Relaxed structures: Fm-3m Pt(111) on R-3m NiBr2(0001)

7 cells of Pt(111) on 4 of NiBr2(0001), with [3-1-2] along [11-20]; the film is strained by −1.0% and −1.0% in the plane and +1.6% along its normal. The learned potential PET-MAD placed the film on the substrate, for up to three pairs of terminations. DFT then relaxed up to 6 Å on each side of the interface, with the rest of the substrate held and the rest of the film rigid, and the same atoms of each slab alone.

The interface (Br24Ni12Pt42), relaxed in r2SCAN+rVV10:
78
Lattice="7.2858 0 0 -3.6429 6.3097 0 0 0 43.2" pbc="T T F"
Br 0 0 6.77
Br 3.643 0 6.77
Br -1.821 3.155 6.77
Br 1.821 3.155 6.77
Ni 1.821 1.052 8.189
Ni 5.464 1.052 8.189
Ni 0 4.206 8.189
Ni 3.643 4.206 8.189
Br 0 2.103 9.608
Br 3.643 2.103 9.608
Br -1.821 5.258 9.608
Br 1.821 5.258 9.608
Br 1.821 1.052 12.842
Br 5.464 1.052 12.842
Br 0 4.206 12.842
Br 3.643 4.206 12.842
Ni 0 2.103 14.261
Ni 3.643 2.103 14.261
Ni -1.821 5.258 14.261
Ni 1.821 5.258 14.261
Br 0 0 15.679
Br 3.643 0 15.679
Br -1.821 3.155 15.679
Br 1.821 3.155 15.679
Br 0.002 2.101 18.939
Br 3.643 2.103 18.941
Br -1.82 5.262 18.945
Br 1.819 5.258 18.939
Ni 3.645 0 20.355
Ni 7.284 0 20.353
Ni 1.821 3.156 20.352
Ni 5.464 3.154 20.351
Br 5.467 1.049 21.782
Br 1.825 1.059 21.795
Br -0.003 4.199 21.784
Br 3.64 4.21 21.78
Pt 6.528 0.549 24.917
Pt 1.848 1.45 24.889
Pt 4.451 2.353 24.922
Pt -0.236 3.258 24.907
Pt 2.37 4.158 24.916
Pt -2.315 5.055 24.921
Pt 0.288 5.958 24.929
Pt 5.01 0.831 27.248
Pt 0.328 1.734 27.227
Pt 2.926 2.63 27.233
Pt -1.753 3.535 27.24
Pt 0.848 4.436 27.242
Pt 3.447 5.339 27.243
Pt -1.238 6.241 27.239
Pt 0.862 0.216 29.521
Pt 3.463 1.116 29.524
Pt 6.067 2.018 29.522
Pt 1.382 2.917 29.52
Pt 3.984 3.819 29.52
Pt -0.699 4.721 29.523
Pt 1.903 5.623 29.527
Pt 6.592 0.505 31.796
Pt 1.909 1.407 31.796
Pt 4.511 2.308 31.796
Pt -0.173 3.209 31.796
Pt 2.429 4.111 31.796
Pt -2.255 5.012 31.796
Pt 0.347 5.913 31.796
Pt 5.033 0.804 34.082
Pt 0.349 1.706 34.082
Pt 2.951 2.607 34.082
Pt -1.733 3.508 34.082
Pt 0.869 4.41 34.082
Pt 3.471 5.311 34.082
Pt -1.212 6.213 34.082
Pt 0.866 0.203 36.407
Pt 3.468 1.104 36.407
Pt 6.07 2.006 36.407
Pt 1.387 2.907 36.407
Pt 3.989 3.808 36.407
Pt -0.695 4.71 36.407
Pt 1.907 5.611 36.407

The strained slab of Fm-3m Pt(111) alone (Pt42), relaxed in r2SCAN+rVV10:
42
Lattice="7.2858 0 0 -3.6429 6.3097 0 0 0 25.6" pbc="T T F"
Pt 6.514 0.456 7.045
Pt 1.83 1.357 7.047
Pt 4.432 2.258 7.046
Pt -0.253 3.161 7.048
Pt 2.349 4.061 7.046
Pt -2.335 4.963 7.047
Pt 0.268 5.864 7.047
Pt 4.992 0.772 9.373
Pt 0.308 1.675 9.374
Pt 2.909 2.577 9.374
Pt -1.776 3.475 9.373
Pt 0.827 4.379 9.373
Pt 3.432 5.28 9.373
Pt -1.253 6.182 9.373
Pt 0.863 0.194 11.66
Pt 3.466 1.096 11.659
Pt 6.067 1.997 11.66
Pt 1.383 2.898 11.66
Pt 3.987 3.799 11.659
Pt -0.697 4.703 11.66
Pt 1.904 5.602 11.659
Pt 6.607 0.505 13.944
Pt 1.924 1.406 13.944
Pt 4.526 2.308 13.944
Pt -0.158 3.209 13.944
Pt 2.444 4.11 13.944
Pt -2.24 5.012 13.944
Pt 0.363 5.913 13.944
Pt 5.048 0.804 16.23
Pt 0.364 1.705 16.23
Pt 2.966 2.607 16.23
Pt -1.718 3.508 16.23
Pt 0.884 4.41 16.23
Pt 3.486 5.311 16.23
Pt -1.197 6.212 16.23
Pt 0.881 0.202 18.555
Pt 3.483 1.104 18.555
Pt 6.085 2.005 18.555
Pt 1.402 2.907 18.555
Pt 4.004 3.808 18.555
Pt -0.68 4.709 18.555
Pt 1.922 5.611 18.555
